Relaxed structures from a DFT study of a C dangling bond (backed by three Si) near the interface of SiO2 on the polar faces of 4H-SiC

They can include metastable forms and reference structures, such as a clean host or a free molecule. Learned potentials proposed many of the starting structures, and made any amorphous part.

A reaction's end (C91H8O63Si120, charge +1, net moment 1 μB), relaxed in HSE06:
282
Lattice="11.0972 0 0 -0.4268 11.089 0 -0.8096 0.6209 25.9901" pbc="T T T"
H 1.669 5.855 0.359
C 4.09 4.625 0.523
C 0.739 5.249 0.551
C 4.93 1.63 0.653
C 6.139 6.869 0.704
C 3.183 7.642 0.652
C 8.259 9.034 0.703
C 10.844 0.123 0.766
C 7.949 1.037 0.75
C 1.895 2.381 0.753
C 9.991 3.044 0.785
C 7.03 3.871 0.784
C 9.105 6.062 0.791
C 5.304 9.831 0.783
C 2.313 10.555 0.758
C 0.176 8.295 0.945
Si 3.632 2.881 1.253
Si 5.783 5.126 1.314
Si 3.07 5.927 1.31
Si 7.03 10.332 1.287
Si 1.454 0.656 1.384
Si 6.587 2.164 1.371
Si 0.592 3.54 1.375
Si 8.723 4.307 1.403
Si 10.774 6.589 1.397
Si 7.827 7.336 1.358
Si 4.905 8.118 1.351
Si 1.896 8.831 1.363
Si 9.96 9.52 1.377
Si 4.027 11.045 1.37
Si 9.62 1.362 1.506
C 2.761 5.841 3.138
C 6.591 2.151 3.248
C 3.625 2.895 3.167
C 0.623 3.614 3.244
C 5.736 5.113 3.205
C 7.872 7.322 3.235
C 4.884 8.079 3.226
C 1.908 8.81 3.244
C 7.031 10.316 3.199
C 4.034 11.036 3.244
C 1.468 0.669 3.259
C 9.6 1.391 3.337
C 8.733 4.355 3.266
C -0.226 6.558 3.259
C 9.994 9.527 3.264
Si 2.343 4.107 3.829
Si 1.483 7.083 3.846
Si 6.169 0.429 3.874
Si 3.184 1.174 3.867
Si 0.209 1.894 3.923
Si 8.296 2.631 3.901
Si 5.313 3.384 3.858
Si 10.442 4.837 3.891
Si 7.447 5.597 3.868
Si 4.483 6.353 3.858
Si 9.579 7.806 3.886
Si 6.599 8.58 3.853
Si 3.611 9.313 3.882
Si 0.613 10.031 3.888
Si 8.721 10.756 3.911
C 5.313 3.382 5.748
C 2.345 4.126 5.727
C 7.444 5.597 5.749
C 4.456 6.346 5.737
C 1.492 7.071 5.733
C 6.592 8.567 5.741
C 6.169 0.417 5.758
C 3.185 1.173 5.76
C 0.203 1.9 5.79
C 8.297 2.632 5.773
C 10.445 4.848 5.763
C 9.588 7.806 5.763
C 3.609 9.305 5.764
C 0.622 10.031 5.774
C 8.724 10.756 5.783
Si 1.482 0.67 6.409
Si 9.58 1.397 6.392
Si 6.586 2.137 6.387
Si 3.614 2.892 6.394
Si 0.641 3.629 6.385
Si 8.729 4.36 6.379
Si 5.734 5.109 6.372
Si 2.76 5.844 6.386
Si -0.216 6.577 6.373
Si 7.868 7.329 6.369
Si 4.888 8.073 6.384
Si 1.907 8.799 6.393
Si 10.011 9.532 6.404
Si 7.016 10.28 6.407
Si 4.038 11.028 6.401
C 8.734 4.359 8.248
C 5.728 5.114 8.245
C -0.209 6.583 8.241
C 7.865 7.336 8.237
C 1.48 0.672 8.291
C 9.579 1.393 8.257
C 6.582 2.128 8.261
C 3.615 2.888 8.284
C 0.648 3.63 8.255
C 2.76 5.844 8.275
C 4.889 8.067 8.268
C 1.908 8.797 8.275
C 10.013 9.536 8.28
C 7.015 10.283 8.289
C 4.036 11.023 8.288
Si 6.994 3.859 8.84
Si 9.165 6.117 8.828
Si 7.877 0.921 8.922
Si 4.884 1.654 8.947
Si 1.911 2.403 8.929
Si 10.043 3.107 8.853
Si 4.035 4.61 8.922
Si 1.054 5.348 8.914
Si 6.167 6.834 8.895
Si 3.19 7.568 8.921
Si 0.199 8.302 8.904
Si 8.299 9.049 8.909
Si 5.31 9.787 8.93
Si 2.333 10.524 8.919
Si -0.663 11.268 8.912
C 10.056 3.095 10.708
C 6.985 3.849 10.684
C 9.165 6.123 10.67
C 7.88 0.925 10.825
C 1.91 2.412 10.828
C 4.04 4.611 10.822
C 1.054 5.344 10.817
C 6.168 6.832 10.784
C 3.195 7.569 10.82
C 0.196 8.296 10.788
C 8.297 9.047 10.796
C 5.311 9.786 10.827
C 2.329 10.525 10.802
C -0.667 11.276 10.797
C 4.881 1.653 10.868
Si 8.735 4.356 11.094
Si 1.473 0.677 11.41
Si 5.774 5.095 11.391
Si -0.255 6.562 11.399
Si 7.885 7.301 11.391
Si 1.898 8.8 11.421
Si 10.015 9.544 11.397
Si 7.022 10.282 11.444
Si 9.589 1.427 11.458
Si 6.607 2.166 11.455
Si 3.602 2.903 11.505
Si 0.606 3.623 11.461
Si 2.766 5.845 11.457
Si 4.903 8.062 11.468
Si 4.023 11 11.485
C 8.742 4.339 12.815
C 1.477 0.679 13.264
C 5.82 5.082 13.266
C -0.283 6.532 13.295
C 7.903 7.269 13.281
C 1.88 8.796 13.292
C 10.018 9.558 13.262
C 7.021 10.281 13.329
C 9.585 1.454 13.428
C 6.622 2.179 13.381
C 0.566 3.627 13.409
C 2.786 5.859 13.357
C 4.921 8.056 13.405
C 4.02 10.981 13.403
C 3.583 2.923 13.462
Si 10.195 4.793 13.845
Si 7.641 5.436 13.791
Si 9.598 7.814 13.845
Si 8.358 2.882 13.874
Si 4.558 6.298 13.922
Si 1.423 7.072 13.895
Si 0.619 10.046 13.884
Si 8.731 10.775 13.93
Si 6.17 0.431 13.968
Si 3.162 1.148 13.965
Si 0.226 1.873 13.994
Si 5.351 3.416 13.961
Si 2.247 4.198 14.045
Si 6.667 8.527 13.962
Si 3.557 9.215 14.036
C 8.722 4.408 15.131
H 1.263 7.142 15.342
O 4.796 6.161 15.548
O 9.543 7.944 15.474
O 0.67 10.214 15.527
O 6.055 0.448 15.583
O 2.951 1.027 15.593
O 5.515 3.631 15.589
O 6.998 8.562 15.59
O 8.739 10.513 15.558
O 0.428 1.657 15.652
O 1.992 4.487 15.659
O 3.328 8.939 15.651
Si 8.493 9.004 16.126
Si 1.527 0.542 16.22
H 8.705 4.448 16.216
Si 5.186 4.915 16.518
Si 6.213 0.754 17.147
H 10.397 1.769 17.087
Si 2.402 5.138 17.095
O 2.446 6.752 17.087
Si 3.076 8.248 17.113
O 7.446 1.779 17.319
O 3.88 4.569 17.402
O 6.269 5.28 17.653
O 8.759 8.949 17.693
O 4.884 1.468 17.755
O 4.53 8.195 17.802
O 1.215 11.49 17.821
O 10.015 1.553 17.947
O 6.063 10.413 17.864
O 2.076 9.096 18.063
O 1.513 4.599 18.335
Si 8.603 2.16 18.378
O 8.709 3.78 18.511
Si 5.578 9.075 18.642
O 8.95 6.481 18.706
Si 8.393 7.989 18.934
Si 1.478 10.318 18.937
O 6.783 8.08 19.044
Si 4.556 2.226 19.151
Si 5.876 5.044 19.247
O 2.998 2.624 19.301
O 5.488 3.491 19.422
Si 8.69 5.077 19.48
Si 1.887 3.725 19.658
H 4.824 5.94 19.72
O 0.081 10.013 19.682
O 8.169 1.458 19.772
O 4.874 9.563 19.998
O 7.218 5.24 20.132
O 0.535 3.012 20.193
O 2.517 10.663 20.153
O 4.963 1.171 20.298
O 9.058 8.584 20.268
O 9.779 4.851 20.648
Si 4.06 10.77 20.666
Si 10.09 9.685 20.825
O 2.413 4.681 20.895
Si 8.672 1.16 21.267
Si -0.52 3.592 21.282
O 9.241 10.972 21.313
O 9.541 2.453 21.73
O 1.008 6.7 21.82
O -0.261 9.02 22.111
O 7.352 0.935 22.203
Si 1.623 5.246 22.193
O 4.509 10.684 22.227
O 0.39 4.21 22.5
Si 0.122 7.627 22.799
Si 5.62 11.541 23.048
O 9.857 6.801 23.188
O 2.503 5.503 23.541
O 5.229 1.597 23.819
O 8.625 4.435 24.082
O 1.051 7.857 24.136
O 9.715 2.043 24.331
O 4.089 3.701 24.257
O 5.082 5.991 24.323
O 3.878 8.137 24.282
O 6.629 8.279 24.282
O 2.32 10.071 24.333
O 6.149 10.683 24.306
O -0.017 11.283 24.34
O 2.643 1.551 24.374
Si 9.383 5.855 24.392
O 8.697 10.383 24.357
Si 3.682 5.184 24.598
Si 4.083 2.195 24.751
Si 5.293 7.522 24.82
Si 2.387 8.527 24.768
Si 7.292 9.694 24.835
Si 1.482 11.309 24.902
Si 9.613 11.641 24.891
Si 8.73 3.113 25.049
O -0.35 5.477 25.223
O 8.437 6.762 25.347
O 7.403 2.128 25.367
H 1.009 3 25.649
H 6.245 4.485 25.68
H 4.469 10.453 25.68
